Relaxed structures from a DFT study of interstitial H in amorphous In-Zn oxide (In:Zn = 1:3)

They can include metastable forms and reference structures, such as a clean host or a free molecule. Learned potentials proposed many of the starting structures, and made any amorphous part.

A periodic cell (HIn18O81Zn54, charge +1), relaxed in HSE06:
154
Lattice="12.2725 0 0 0 12.2725 0 0 0 12.2725" pbc="T T T"
Zn 5.332 0.845 0.026
O 9.832 6.396 0.136
O 0.221 9.132 0.108
Zn 2.009 0.421 0.213
Zn 2.319 9.326 0.247
O 6.926 1.903 0.301
In 9.002 1.631 0.444
Zn 3.151 3.164 0.384
O 12.269 12.147 0.359
Zn 5.357 5.05 0.596
O 4.651 6.857 0.597
O 9.353 10.174 0.619
Zn 9.027 8.149 0.679
In 10.519 4.579 0.833
O 10.863 2.531 0.866
O 0.341 4.551 1.136
O 7.232 5.214 1.244
O 1.884 7.503 1.331
O 2.04 1.899 1.48
Zn 5.288 10.838 1.542
O 3.847 9.573 1.56
O 4.423 3.764 1.781
Zn 5.853 2.523 1.873
Zn 12.232 8.632 1.954
O 5.056 0.56 2.082
Zn 0.3 2.673 2.114
O 8.944 0.476 2.159
Zn 1.043 5.913 2.302
Zn 7.141 6.724 2.38
In 3.765 7.478 2.447
O 7.058 10.657 2.369
Zn 0.183 11.83 2.374
Zn 9.415 10.752 2.494
O 8.585 8.067 2.616
O 9.961 4.741 2.826
Zn 7.123 0.322 2.949
Zn 3.251 1.046 2.869
Zn 8.031 4.244 2.922
O 11.438 10.209 2.871
O 11.912 1.2 3.194
O 7.218 2.557 3.205
O 2.741 5.775 3.201
O 11.956 7.135 3.171
O 2.086 11.719 3.209
Zn 3.249 10.22 3.307
O 5.705 7.481 3.415
Zn 10.043 0.916 3.736
In 9.879 6.778 3.748
In 6.764 9.252 3.786
In 3.704 4.176 3.879
O 2.714 8.466 4.01
O 7.938 5.817 4.117
O 3.905 2.144 4.348
O 0.51 3.606 4.361
Zn 10.884 3.949 4.383
O 4.851 10.028 4.539
O 9.409 11.367 4.46
Zn 0.995 7.832 4.57
O 5.525 4.497 4.8
O 6.671 0.338 4.859
In 6.162 2.465 5.029
Zn 0.062 1.773 5.094
Zn 6.209 6.281 5.133
Zn 1.593 11.431 5.119
O 10.258 2.235 5.167
In 11.014 10.274 5.227
O 10.26 8.208 5.278
Zn 5.054 11.759 5.374
O 0.727 9.592 5.54
Zn 3.758 8.566 5.582
O 12.127 12.104 5.609
O 10.337 5.334 5.666
O 7.543 9.463 5.682
Zn 1.069 4.72 5.889
Zn 8.419 4.93 5.904
Zn 8.023 11.461 5.866
O 2.97 4.255 5.973
O 3.233 12.171 5.992
O 0.939 6.674 6.118
O 7.687 3.196 6.343
Zn 11.38 6.985 6.356
O 5.002 7.314 6.372
In 3.216 2.183 6.464
O 7.652 6.494 6.738
Zn 6.028 8.973 6.845
O 5.232 1.829 6.879
O 1.2 1.892 6.941
Zn 3.994 5.587 6.909
In 8.889 8.273 6.942
In 9.375 2.032 7.02
O 3.243 9.16 7.431
Zn 1.231 9.335 7.366
O 10.093 10.047 7.407
O 5.685 10.88 7.356
Zn 0.162 0.2 7.486
O 8.192 0.291 7.515
Zn 6.392 3.245 7.832
O 0.231 4.579 7.786
Zn 10.571 4.999 7.79
In 3.553 11.216 7.813
O 10.34 6.99 8.038
Zn 6.277 0.526 8.088
O 5.454 4.861 8.089
O 10.854 1.044 8.177
O 1.475 11.185 8.179
O 9.451 3.616 8.397
O 7.289 8.539 8.43
O 2.865 6.142 8.518
Zn 0.896 6.316 8.493
In 6.782 6.397 8.645
In 0.949 2.874 8.802
O 0.578 8.29 8.804
O 3.097 3.056 8.861
Zn 11.094 9.174 8.85
In 9.622 11.868 9.085
In 3.591 8.01 9.179
Zn 6.441 10.268 9.175
O 4.486 12.252 9.298
O 6.367 2.074 9.389
Zn 4.376 1.873 9.755
In 4.043 4.823 9.779
O 5.148 6.77 9.946
O 11.463 10.985 9.883
O 8.096 10.762 10.041
Zn 10.001 2.927 10.073
O 8.282 6.363 10.075
O 4.923 9.42 10.059
Zn 1.109 11.388 10.067
O 1.275 1.119 10.196
Zn 8.345 8.563 10.175
Zn 10.3 6.648 10.289
O 12.199 6.145 10.412
H 2.191 1.329 10.451
O 11.962 3.194 10.493
O 10.25 8.624 10.549
Zn 0.521 7.951 10.829
O 9.834 1.009 10.877
Zn 6.991 3.032 10.944
Zn 4.242 11.037 10.856
O 2.507 8.051 10.952
O 5.478 4.188 11.158
Zn 0.652 4.653 11.412
O 2.625 4.707 11.485
Zn 5.561 7.951 11.471
O 2.429 11.061 11.511
Zn 11.739 1.485 11.582
O 3.698 1.568 11.596
O 8.85 3.646 11.563
Zn 8.085 5.515 11.775
In 11.064 10.506 11.837
O 7.348 8.515 11.902
Zn 7.605 10.53 11.999
O 5.828 11.295 11.993
Zn 2.805 6.53 12.136

A periodic cell (HIn18O81Zn54, charge +1), relaxed in r2SCAN:
154
Lattice="12.2725 0 0 0 12.2725 0 0 0 12.2725" pbc="T T T"
Zn 2.087 0.505 0.081
O 9.826 6.401 0.09
O 0.205 9.115 0.097
H 6.97 2.911 0.179
Zn 2.336 9.343 0.22
O 6.927 1.963 0.395
Zn 3.168 3.142 0.436
O 0.039 12.114 0.398
In 9.114 1.611 0.461
Zn 5.378 4.927 0.571
O 4.683 6.768 0.601
O 9.373 10.159 0.606
Zn 9.084 8.154 0.672
In 10.548 4.545 0.787
O 10.992 2.488 0.894
O 0.372 4.597 1.116
O 7.211 5.2 1.304
O 1.914 7.539 1.337
Zn 5.23 11.116 1.415
O 1.996 1.911 1.467
O 3.937 9.618 1.476
O 4.482 3.673 1.805
Zn 5.577 2.089 1.935
Zn 12.254 8.617 1.947
O 9.06 0.455 2.167
Zn 0.297 2.701 2.183
Zn 1.063 5.926 2.307
O 7.058 10.728 2.261
Zn 7.148 6.731 2.423
In 3.806 7.489 2.431
Zn 0.187 11.799 2.357
Zn 9.467 10.687 2.497
O 4.862 0.372 2.572
O 8.606 8.071 2.602
O 9.923 4.686 2.788
Zn 3.001 1.074 2.943
Zn 7.968 4.164 2.916
O 11.433 10.173 2.899
Zn 7.336 0.315 3.075
O 7.117 2.476 3.162
O 2.773 5.773 3.166
O 11.969 7.125 3.178
Zn 3.247 10.211 3.21
O 2.011 11.655 3.238
O 11.977 1.162 3.256
O 5.719 7.514 3.444
In 9.883 6.741 3.741
In 6.714 9.353 3.741
Zn 10.13 0.83 3.805
In 3.724 4.175 3.88
O 2.727 8.472 3.999
O 7.927 5.775 4.111
O 0.488 3.613 4.298
O 3.83 2.141 4.4
Zn 10.845 3.916 4.358
O 4.826 10.091 4.514
O 9.35 11.324 4.464
Zn 1.011 7.824 4.587
Zn 4.82 12.041 4.747
O 5.535 4.502 4.833
O 6.668 0.326 4.903
Zn 0.088 1.766 5.13
In 6.175 2.471 5.059
Zn 1.55 11.394 5.146
O 10.266 2.211 5.19
Zn 6.201 6.303 5.151
O 10.256 8.157 5.31
In 10.987 10.226 5.252
Zn 3.786 8.615 5.566
O 0.73 9.561 5.575
O 12.059 12.059 5.65
O 10.312 5.285 5.676
O 7.494 9.442 5.685
Zn 1.031 4.7 5.861
Zn 8.387 4.913 5.895
Zn 7.939 11.416 5.917
O 3.221 12.192 5.912
O 2.945 4.296 5.97
O 0.925 6.642 6.117
O 7.675 3.192 6.397
Zn 11.368 6.922 6.403
O 4.998 7.332 6.399
In 3.2 2.235 6.54
O 7.621 6.479 6.737
O 5.235 1.822 6.928
O 1.154 1.875 6.89
Zn 3.956 5.619 6.929
In 8.859 8.249 6.947
Zn 6 9.015 6.89
In 9.361 2.02 7.045
O 3.299 9.18 7.446
Zn 1.279 9.348 7.397
O 10.069 10.023 7.433
Zn 0.166 0.165 7.504
O 8.233 0.26 7.526
O 5.779 10.862 7.559
In 3.662 11.263 7.722
O 0.142 4.545 7.756
Zn 10.481 4.935 7.823
Zn 6.323 3.163 7.896
Zn 6.283 0.527 8.125
O 5.434 4.812 8.091
O 10.273 6.913 8.071
O 10.918 1.127 8.241
O 1.549 11.215 8.156
O 9.359 3.558 8.528
Zn 0.905 6.252 8.495
O 7.332 8.5 8.521
O 2.872 6.116 8.558
In 6.752 6.401 8.654
In 0.783 2.801 8.79
O 2.967 3.067 8.787
O 0.593 8.247 8.779
Zn 11.129 9.139 8.828
In 9.654 11.859 9.087
In 3.595 8.014 9.215
O 4.417 0.103 9.329
Zn 6.441 10.252 9.309
O 6.75 2.007 9.496
In 4.094 4.72 9.803
O 11.494 10.928 9.841
Zn 3.238 1.547 9.932
O 8.204 5.753 10.027
O 5.144 6.748 9.979
Zn 1.138 11.45 10.04
Zn 10.09 2.777 10.107
O 8.117 10.8 10.118
Zn 7.502 3.716 10.224
Zn 10.234 6.557 10.227
Zn 8.417 8.789 10.188
O 4.931 9.424 10.213
O 1.289 1.137 10.293
O 12.188 6.121 10.387
O 11.951 3.242 10.541
O 10.261 8.526 10.502
Zn 0.485 7.926 10.826
O 9.935 0.917 10.924
Zn 4.305 11.117 10.937
O 2.478 8.023 10.965
Zn 5.781 1.302 11.118
O 5.72 4.12 11.097
Zn 0.706 4.679 11.409
O 2.698 4.67 11.504
Zn 5.574 7.923 11.521
O 2.458 11.063 11.488
Zn 11.91 1.485 11.603
O 8.953 3.587 11.682
O 3.912 1.576 11.751
In 11.099 10.565 11.84
Zn 8.057 5.6 11.923
O 7.39 8.491 11.87
O 5.936 11.645 11.926
Zn 2.819 6.516 12.144
Zn 7.553 10.568 12.147

A periodic cell (HIn18O81Zn54, charge +1), relaxed in HSE06:
154
Lattice="12.2725 0 0 0 12.2725 0 0 0 12.2725" pbc="T T T"
O 9.873 6.332 0.016
Zn 2.089 0.512 0.062
O 0.183 9.113 0.104
H 7.011 2.875 0.211
Zn 2.343 9.337 0.218
O 6.937 1.932 0.413
Zn 3.201 3.14 0.424
O 0.057 12.139 0.409
In 9.127 1.591 0.481
Zn 9.195 8.151 0.543
Zn 5.388 4.952 0.603
O 4.684 6.789 0.597
O 9.379 10.194 0.569
In 10.549 4.527 0.812
O 10.99 2.488 0.883
O 0.363 4.6 1.12
O 7.21 5.278 1.312
O 1.932 7.547 1.328
Zn 5.26 11.116 1.424
O 2.009 1.919 1.458
O 3.944 9.63 1.498
O 4.494 3.667 1.811
Zn 5.593 2.093 1.958
Zn 12.24 8.624 1.959
O 9.059 0.44 2.175
Zn 0.306 2.691 2.171
Zn 1.09 5.931 2.296
O 7.069 10.701 2.332
Zn 7.242 6.86 2.399
In 3.815 7.494 2.421
Zn 0.179 11.807 2.377
O 8.806 8.037 2.475
Zn 9.41 10.604 2.506
O 4.87 0.371 2.575
O 9.915 4.685 2.794
Zn 3.005 1.078 2.926
Zn 7.925 4.229 2.908
O 11.42 10.18 2.895
Zn 7.354 0.318 3.098
O 2.816 5.759 3.132
O 7.126 2.504 3.174
O 12.001 7.121 3.181
Zn 3.211 10.203 3.21
O 11.971 1.175 3.259
O 2.007 11.667 3.253
O 5.749 7.568 3.409
In 9.925 6.737 3.719
Zn 10.139 0.794 3.816
In 6.564 9.438 3.83
In 3.752 4.175 3.878
O 2.73 8.451 3.992
O 7.943 5.837 4.103
O 0.471 3.617 4.318
O 3.837 2.143 4.396
Zn 10.826 3.897 4.363
O 9.352 11.303 4.481
Zn 1.009 7.824 4.599
O 4.733 10.147 4.581
O 5.558 4.511 4.817
Zn 4.791 12.111 4.765
O 6.664 0.335 4.912
Zn 0.069 1.777 5.139
In 6.199 2.487 5.064
Zn 6.206 6.329 5.116
O 10.25 2.192 5.199
Zn 1.543 11.409 5.156
O 10.254 8.145 5.301
In 10.987 10.215 5.258
Zn 3.736 8.612 5.59
O 0.73 9.566 5.58
O 12.049 12.055 5.643
O 10.309 5.272 5.68
O 7.472 9.441 5.694
Zn 1.043 4.704 5.863
Zn 8.38 4.934 5.883
Zn 7.948 11.418 5.93
O 3.199 12.229 5.949
O 2.963 4.294 5.957
O 0.915 6.648 6.129
O 7.684 3.201 6.398
Zn 11.354 6.914 6.407
O 4.985 7.338 6.368
In 3.193 2.242 6.529
O 7.603 6.486 6.737
O 5.228 1.838 6.909
O 1.154 1.885 6.907
Zn 3.967 5.614 6.938
In 8.855 8.23 6.928
Zn 5.997 8.993 6.917
In 9.357 2.003 7.048
Zn 1.269 9.351 7.412
O 10.06 9.98 7.421
Zn 0.164 0.169 7.494
O 8.219 0.263 7.54
O 3.292 9.175 7.475
O 5.755 10.856 7.558
In 3.649 11.256 7.72
O 0.172 4.546 7.757
Zn 10.508 4.901 7.79
Zn 6.324 3.164 7.885
Zn 6.263 0.534 8.112
O 5.431 4.808 8.109
O 10.252 6.879 8.071
O 10.892 1.073 8.227
O 1.542 11.214 8.159
O 9.406 3.527 8.501
Zn 0.917 6.261 8.502
O 7.32 8.481 8.505
O 2.886 6.125 8.561
In 6.755 6.383 8.652
In 0.801 2.818 8.794
O 2.967 3.074 8.795
O 0.557 8.257 8.779
Zn 11.094 9.14 8.859
In 9.644 11.876 9.113
In 3.605 8.01 9.228
O 4.403 0.088 9.317
Zn 6.425 10.245 9.293
O 6.718 2.014 9.499
In 4.086 4.725 9.809
Zn 3.236 1.538 9.919
O 11.466 10.919 9.875
O 8.151 5.673 10.016
O 5.15 6.749 9.968
Zn 1.126 11.45 10.036
Zn 10.06 2.811 10.135
Zn 8.409 8.782 10.145
O 8.11 10.793 10.082
Zn 10.271 6.526 10.2
O 4.931 9.419 10.215
O 1.283 1.138 10.287
Zn 7.422 3.707 10.283
O 12.229 6.12 10.377
O 11.948 3.244 10.522
O 10.229 8.481 10.521
Zn 0.487 7.934 10.825
O 9.925 0.926 10.935
Zn 4.298 11.113 10.932
O 2.477 8.028 10.955
Zn 5.781 1.289 11.138
O 5.655 4.109 11.132
Zn 0.706 4.673 11.416
O 2.698 4.674 11.504
Zn 5.593 7.918 11.511
O 2.452 11.055 11.485
Zn 11.9 1.492 11.58
O 3.906 1.555 11.739
O 8.915 3.557 11.712
O 7.415 8.475 11.844
Zn 8.083 5.591 11.924
In 11.127 10.609 11.881
O 5.943 11.618 11.927
Zn 2.836 6.524 12.135
Zn 7.573 10.549 12.087

A periodic cell (HIn18O81Zn54, charge -1), relaxed in r2SCAN:
154
Lattice="12.2725 0 0 0 12.2725 0 0 0 12.2725" pbc="T T T"
Zn 2.023 0.507 0.06
O 0.246 9.077 0.155
O 6.897 1.7 0.27
Zn 2.285 9.281 0.315
Zn 3.229 3.154 0.394
O 12.235 12.153 0.394
In 9.021 1.718 0.472
O 4.762 6.783 0.626
O 9.36 10.278 0.618
Zn 5.467 4.961 0.666
O 10.882 2.69 0.8
In 10.679 4.875 0.921
Zn 8.943 8.31 0.877
O 0.471 4.607 1.149
O 7.378 5.317 1.204
O 2 7.433 1.302
O 1.998 1.945 1.429
O 10.343 7.121 1.422
O 3.915 9.611 1.507
Zn 5.224 11.105 1.47
Zn 5.678 2.095 1.746
O 4.52 3.67 1.813
Zn 11.911 8.399 1.9
Zn 0.239 2.674 2.006
O 9.101 0.561 2.198
O 7.052 10.839 2.288
Zn 1.154 5.925 2.382
Zn 7.091 6.775 2.399
In 3.83 7.497 2.44
Zn 0.162 11.775 2.352
O 4.858 0.421 2.543
Zn 9.44 10.807 2.503
O 9.962 4.637 2.839
O 8.324 8.289 2.79
Zn 3.014 1.114 2.888
Zn 8.021 4.188 2.861
O 11.377 10.153 2.873
Zn 7.337 0.403 3.044
O 7.106 2.54 3.119
O 12.006 1.212 3.188
Zn 3.247 10.236 3.231
O 2.011 11.683 3.21
O 2.853 5.795 3.266
O 12.144 7.066 3.378
In 9.877 6.834 3.542
O 5.69 7.517 3.494
Zn 10.168 0.895 3.811
In 6.742 9.397 3.756
In 3.768 4.147 3.886
O 2.805 8.499 4.031
O 7.962 5.794 4.053
O 3.848 2.122 4.416
O 0.592 3.651 4.37
Zn 10.966 3.961 4.36
O 4.862 10.151 4.51
O 9.387 11.389 4.474
Zn 1.125 7.842 4.642
Zn 4.839 12.113 4.7
O 6.702 0.38 4.903
O 5.564 4.534 4.873
Zn 0.172 1.797 5.074
In 6.214 2.508 5.063
Zn 6.266 6.339 5.13
Zn 1.59 11.413 5.129
O 10.346 2.251 5.189
O 10.231 8.155 5.195
In 11.014 10.221 5.186
Zn 3.9 8.641 5.567
O 0.765 9.59 5.561
O 12.088 12.083 5.56
O 10.359 5.263 5.683
O 7.519 9.508 5.72
Zn 8.438 4.918 5.845
Zn 1.128 4.734 5.908
Zn 8.001 11.463 5.904
O 3.254 12.188 5.914
O 3.027 4.29 5.998
O 0.983 6.688 6.237
Zn 11.388 6.936 6.202
O 7.721 3.196 6.396
O 5.076 7.346 6.432
In 3.235 2.232 6.571
O 7.688 6.472 6.726
O 1.192 1.844 6.871
O 5.278 1.84 6.933
Zn 4.114 5.588 6.892
In 8.911 8.269 6.906
Zn 6.073 9.033 6.945
In 9.444 2.058 7.033
O 10.169 9.995 7.326
Zn 0.163 0.135 7.427
O 3.325 9.177 7.431
Zn 1.3 9.34 7.376
O 8.309 0.293 7.531
O 5.791 10.888 7.612
Zn 10.608 4.948 7.698
In 3.659 11.254 7.723
O 0.244 4.534 7.753
Zn 6.323 0.483 8.041
Zn 6.446 3.115 7.986
O 10.385 6.954 7.963
O 5.535 4.769 8.126
O 1.529 11.213 8.137
O 10.991 1.144 8.221
O 9.453 3.644 8.429
Zn 0.967 6.313 8.414
O 2.944 6.11 8.495
O 7.377 8.516 8.486
In 6.846 6.372 8.661
In 0.724 2.737 8.768
O 2.956 3.03 8.781
O 0.638 8.317 8.814
Zn 11.159 9.226 8.814
In 3.657 7.979 9.183
In 9.651 11.987 9.191
Zn 6.521 10.23 9.338
O 4.257 12.255 9.428
O 6.576 1.802 9.497
In 4.053 4.71 9.748
Zn 3.209 1.532 9.946
O 11.461 10.986 9.862
Zn 10.42 6.618 9.969
O 5.216 6.711 9.963
Zn 1.117 11.463 10.018
Zn 9.984 3.007 10.135
O 8.383 6.386 10.11
O 4.993 9.347 10.149
O 8.186 10.756 10.136
O 1.246 1.141 10.313
O 0.035 6.153 10.329
Zn 8.454 8.584 10.255
O 11.912 3.265 10.497
O 10.367 8.544 10.518
Zn 0.57 7.956 10.825
O 9.878 1.05 10.897
Zn 4.143 10.88 10.925
Zn 6.948 3.038 10.95
O 2.567 8.018 10.961
Zn 5.649 0.893 11.172
O 5.467 4.157 11.189
Zn 0.695 4.656 11.381
O 8.694 3.546 11.506
O 2.669 4.655 11.466
Zn 5.635 7.884 11.503
O 2.344 11.006 11.527
Zn 11.793 1.511 11.561
H 10.148 5.561 11.637
Zn 8.221 5.437 11.736
O 3.859 1.506 11.774
In 11.122 10.486 11.851
O 5.805 11.363 11.9
O 7.403 8.54 11.954
Zn 2.896 6.477 12.119
Zn 7.572 10.603 12.114

A periodic cell (HIn18O81Zn54, charge -1), relaxed in HSE06:
154
Lattice="12.2725 0 0 0 12.2725 0 0 0 12.2725" pbc="T T T"
Zn 2.029 0.51 0.031
O 0.24 9.078 0.156
O 6.907 1.707 0.279
Zn 2.29 9.279 0.306
Zn 3.238 3.149 0.39
O 12.239 12.152 0.387
In 9.024 1.726 0.474
O 4.77 6.791 0.632
O 9.367 10.295 0.603
Zn 5.466 4.964 0.663
O 10.876 2.695 0.793
Zn 8.941 8.336 0.885
In 10.686 4.872 0.95
O 0.464 4.612 1.151
O 7.373 5.32 1.209
O 2.015 7.436 1.297
O 2.001 1.935 1.414
O 10.329 7.126 1.432
O 3.924 9.611 1.509
Zn 5.251 11.099 1.481
Zn 5.685 2.096 1.763
O 4.524 3.666 1.809
Zn 11.889 8.408 1.902
Zn 0.24 2.652 1.983
O 9.098 0.577 2.199
O 7.062 10.835 2.33
Zn 1.163 5.936 2.377
Zn 7.083 6.775 2.406
In 3.827 7.496 2.438
Zn 0.166 11.779 2.353
Zn 9.427 10.822 2.497
O 4.863 0.417 2.552
O 9.957 4.643 2.849
O 8.307 8.286 2.786
Zn 3.013 1.106 2.883
Zn 8.008 4.2 2.864
O 11.362 10.165 2.872
Zn 7.345 0.404 3.066
O 7.106 2.542 3.136
O 12.005 1.215 3.189
O 2.873 5.778 3.239
Zn 3.251 10.224 3.227
O 2.016 11.673 3.213
O 12.142 7.068 3.369
In 9.865 6.84 3.53
O 5.68 7.521 3.494
Zn 10.176 0.889 3.819
In 6.737 9.385 3.766
In 3.786 4.15 3.886
O 2.801 8.489 4.027
O 7.965 5.803 4.06
O 3.823 2.135 4.408
O 0.574 3.647 4.407
Zn 10.952 3.955 4.375
O 4.862 10.143 4.515
O 9.394 11.391 4.483
Zn 1.114 7.849 4.639
Zn 4.848 12.103 4.705
O 6.702 0.389 4.92
O 5.578 4.521 4.858
Zn 0.155 1.802 5.088
In 6.227 2.509 5.071
Zn 6.257 6.336 5.13
Zn 1.585 11.414 5.127
O 10.329 2.242 5.203
O 10.224 8.143 5.176
In 11.01 10.219 5.185
Zn 3.892 8.635 5.563
O 0.751 9.593 5.559
O 12.09 12.087 5.56
O 10.351 5.246 5.701
O 7.524 9.497 5.713
Zn 1.142 4.74 5.918
Zn 8.431 4.923 5.859
Zn 8.008 11.457 5.91
O 3.256 12.186 5.915
O 3.044 4.294 5.996
O 0.972 6.694 6.233
Zn 11.372 6.922 6.193
O 7.716 3.193 6.408
O 5.07 7.348 6.426
In 3.232 2.238 6.545
O 7.675 6.477 6.736
O 1.205 1.849 6.902
O 5.262 1.85 6.919
Zn 4.11 5.593 6.919
In 8.915 8.253 6.891
Zn 6.085 9.023 6.938
In 9.431 2.046 7.04
O 10.173 9.96 7.292
Zn 0.156 0.145 7.429
O 3.324 9.171 7.442
Zn 1.302 9.338 7.374
O 8.297 0.293 7.541
O 5.78 10.88 7.601
Zn 10.63 4.925 7.694
In 3.651 11.242 7.71
O 0.268 4.54 7.769
Zn 6.307 0.485 8.032
Zn 6.421 3.115 7.983
O 10.375 6.937 7.95
O 5.541 4.782 8.144
O 1.526 11.209 8.128
O 10.956 1.11 8.216
O 9.473 3.625 8.423
Zn 0.966 6.328 8.418
O 2.948 6.12 8.514
O 7.387 8.509 8.48
In 6.854 6.374 8.671
In 0.779 2.766 8.781
O 2.977 3.045 8.791
O 0.616 8.325 8.81
Zn 11.144 9.245 8.815
In 3.665 7.981 9.19
In 9.638 12.008 9.212
Zn 6.517 10.215 9.316
O 4.25 12.239 9.401
O 6.548 1.802 9.498
In 4.059 4.72 9.758
Zn 3.228 1.523 9.928
Zn 10.422 6.638 9.948
O 11.445 10.996 9.875
O 5.222 6.723 9.955
Zn 1.115 11.464 10.006
Zn 9.998 3.015 10.139
O 8.383 6.375 10.113
O 4.991 9.348 10.147
O 8.179 10.766 10.11
Zn 8.453 8.571 10.246
O 1.259 1.14 10.302
O 0.023 6.157 10.341
O 11.934 3.256 10.486
O 10.36 8.551 10.51
Zn 0.569 7.96 10.82
O 9.869 1.052 10.909
Zn 6.943 3.032 10.95
O 2.566 8.018 10.95
Zn 4.151 10.891 10.915
Zn 5.66 0.892 11.194
O 5.475 4.173 11.182
Zn 0.693 4.662 11.386
Zn 11.787 1.502 11.543
O 8.691 3.536 11.498
O 2.673 4.662 11.466
Zn 5.636 7.892 11.503
O 2.348 11.001 11.514
Zn 8.236 5.424 11.744
H 10.148 5.54 11.676
O 3.865 1.506 11.758
O 7.41 8.544 11.941
In 11.134 10.492 11.857
O 5.812 11.361 11.907
Zn 2.913 6.486 12.116
Zn 7.586 10.601 12.066

A periodic cell (HIn18O81Zn54, charge -1), relaxed in r2SCAN:
154
Lattice="12.2725 0 0 0 12.2725 0 0 0 12.2725" pbc="T T T"
Zn 2.036 0.5 0.068
O 0.265 9.105 0.157
O 6.928 1.777 0.255
Zn 2.302 9.306 0.302
In 9.024 1.593 0.443
Zn 3.207 3.134 0.406
O 12.252 12.116 0.371
O 4.736 6.789 0.623
O 9.373 10.225 0.634
Zn 5.384 4.942 0.66
In 10.545 4.543 0.769
Zn 9.112 8.156 0.778
O 10.908 2.491 0.856
O 0.377 4.564 1.132
O 7.258 5.235 1.232
O 1.967 7.444 1.301
O 2.005 1.916 1.451
O 3.912 9.614 1.507
Zn 5.235 11.096 1.463
H 10.487 7.796 1.724
Zn 5.714 2.125 1.758
O 4.486 3.642 1.824
Zn 11.97 8.575 1.977
Zn 0.286 2.694 2.087
O 9.062 0.518 2.209
Zn 1.071 5.923 2.321
O 7.057 10.787 2.291
Zn 0.19 11.829 2.335
Zn 7.047 6.724 2.38
In 3.793 7.476 2.442
O 4.914 0.427 2.534
Zn 9.456 10.788 2.501
O 8.338 8.17 2.706
O 9.96 4.744 2.774
Zn 3.068 1.104 2.898
Zn 8.008 4.196 2.861
O 11.42 10.247 2.941
Zn 7.297 0.367 3.058
O 7.121 2.534 3.144
O 12 1.216 3.223
O 2.786 5.761 3.207
Zn 3.253 10.228 3.236
O 2.036 11.692 3.22
O 12.1 7.076 3.348
O 5.663 7.492 3.489
In 9.867 6.85 3.601
In 6.751 9.335 3.729
Zn 10.148 0.899 3.803
In 3.731 4.153 3.889
O 2.775 8.489 4.029
O 7.95 5.777 4.074
O 0.54 3.665 4.349
Zn 10.913 4.005 4.336
O 3.853 2.13 4.429
O 4.864 10.124 4.508
O 9.373 11.396 4.484
Zn 1.089 7.837 4.641
Zn 4.843 12.076 4.747
O 6.681 0.382 4.916
O 5.527 4.533 4.871
Zn 0.133 1.82 5.103
In 6.194 2.513 5.072
Zn 6.25 6.324 5.136
Zn 1.58 11.425 5.128
O 10.311 2.283 5.167
O 10.231 8.205 5.222
In 11.009 10.269 5.229
Zn 3.873 8.63 5.565
O 0.754 9.597 5.579
O 12.093 12.107 5.604
O 10.348 5.316 5.681
O 7.509 9.497 5.692
Zn 1.072 4.736 5.91
Zn 8.435 4.917 5.858
Zn 7.97 11.463 5.905
O 3.248 12.195 5.922
O 2.977 4.298 5.991
O 0.967 6.69 6.229
Zn 11.377 6.976 6.253
O 7.703 3.206 6.406
O 5.052 7.34 6.431
In 3.229 2.248 6.58
O 7.678 6.486 6.709
O 1.18 1.884 6.884
Zn 4.057 5.598 6.894
In 8.89 8.288 6.92
Zn 6.046 9.05 6.915
O 5.268 1.854 6.961
In 9.433 2.072 7.03
O 3.33 9.193 7.433
Zn 1.302 9.367 7.393
O 10.13 10.048 7.382
Zn 0.188 0.167 7.467
O 8.291 0.306 7.523
O 5.801 10.91 7.591
In 3.677 11.27 7.732
O 0.189 4.562 7.771
Zn 10.548 5.055 7.791
Zn 6.444 3.139 8.005
O 10.386 7.044 8.007
Zn 6.319 0.517 8.092
O 5.49 4.775 8.102
O 10.975 1.155 8.219
O 1.559 11.235 8.151
O 9.446 3.658 8.43
Zn 0.938 6.319 8.437
O 2.914 6.118 8.511
O 7.335 8.531 8.459
In 6.793 6.382 8.618
In 0.713 2.78 8.788
O 2.94 3.051 8.796
O 0.66 8.317 8.827
Zn 11.141 9.143 8.806
In 9.663 11.906 9.114
In 3.639 7.996 9.186
Zn 6.519 10.242 9.323
O 4.323 0.031 9.412
O 6.645 1.874 9.537
In 4.055 4.722 9.756
O 11.489 10.975 9.833
Zn 3.213 1.542 9.945
O 8.311 6.348 10.032
O 5.183 6.724 9.956
Zn 1.123 11.46 10.032
Zn 9.969 2.946 10.099
O 8.185 10.738 10.13
Zn 8.416 8.549 10.214
O 4.993 9.365 10.154
O 1.246 1.154 10.299
Zn 10.359 6.617 10.287
O 0.009 6.156 10.368
O 11.889 3.273 10.543
O 10.331 8.61 10.537
Zn 0.577 7.955 10.845
O 9.869 1.022 10.854
Zn 4.196 10.929 10.927
Zn 7.069 3.131 10.992
O 2.566 8.032 10.97
Zn 5.69 0.951 11.176
O 5.517 4.181 11.164
Zn 0.702 4.672 11.405
Zn 11.807 1.467 11.54
O 2.677 4.655 11.488
Zn 5.638 7.879 11.498
O 2.388 11.027 11.509
O 8.864 3.636 11.618
O 3.871 1.514 11.768
Zn 8.069 5.567 11.757
In 11.097 10.463 11.809
O 5.856 11.4 11.909
O 7.43 8.474 11.956
Zn 2.883 6.491 12.12
Zn 7.583 10.519 12.126
O 9.844 6.304 12.26
